Relaxed structures from a DFT study of the gas-phase reaction HfCpCl3 + Si(OOH)(OSiH3)3 → Hf(OOSi(OSiH3)3)Cl3 + CpH; second reactant: a molecular model of a hydroperoxide, surface modeled: silica

They can include metastable forms and fragments. Learned potentials proposed many of the starting structures.

The reactants' complex (5 C, 3 Cl, 15 H, 1 Hf, 5 O and 4 Si atoms, singlet), relaxed in ωB97X-D3(BJ):
33
pbc="F F F"
Hf 0.624 -0.833 1.535
C -0.78 -2.409 2.792
H -0.288 -3.311 3.158
C -0.865 -1.169 3.477
H -0.45 -0.953 4.46
C -1.534 -0.249 2.635
H -1.727 0.799 2.857
C -1.861 -0.916 1.428
H -2.352 -0.474 0.562
C -1.407 -2.254 1.531
H -1.49 -3.02 0.761
Cl 2.306 -1.086 3.193
Cl 0.776 1.6 1.565
Cl 1.489 -2.73 0.223
O -0.514 -1.241 -1.403
H 0.115 -1.984 -1.241
O 0.138 -0.213 -0.653
Si 0.644 1.075 -1.684
O -0.384 2.283 -1.502
Si -1.402 3.121 -0.513
H -2.147 2.182 0.36
H -0.652 4.109 0.291
H -2.362 3.821 -1.401
O 2.152 1.425 -1.275
Si 3.309 0.888 -0.237
H 3.732 1.953 0.691
H 4.452 0.4 -1.044
H 2.78 -0.28 0.515
O 0.607 0.524 -3.187
Si -0.491 -0.127 -4.233
H -0.289 0.521 -5.551
H -0.257 -1.585 -4.356
H -1.871 0.133 -3.754
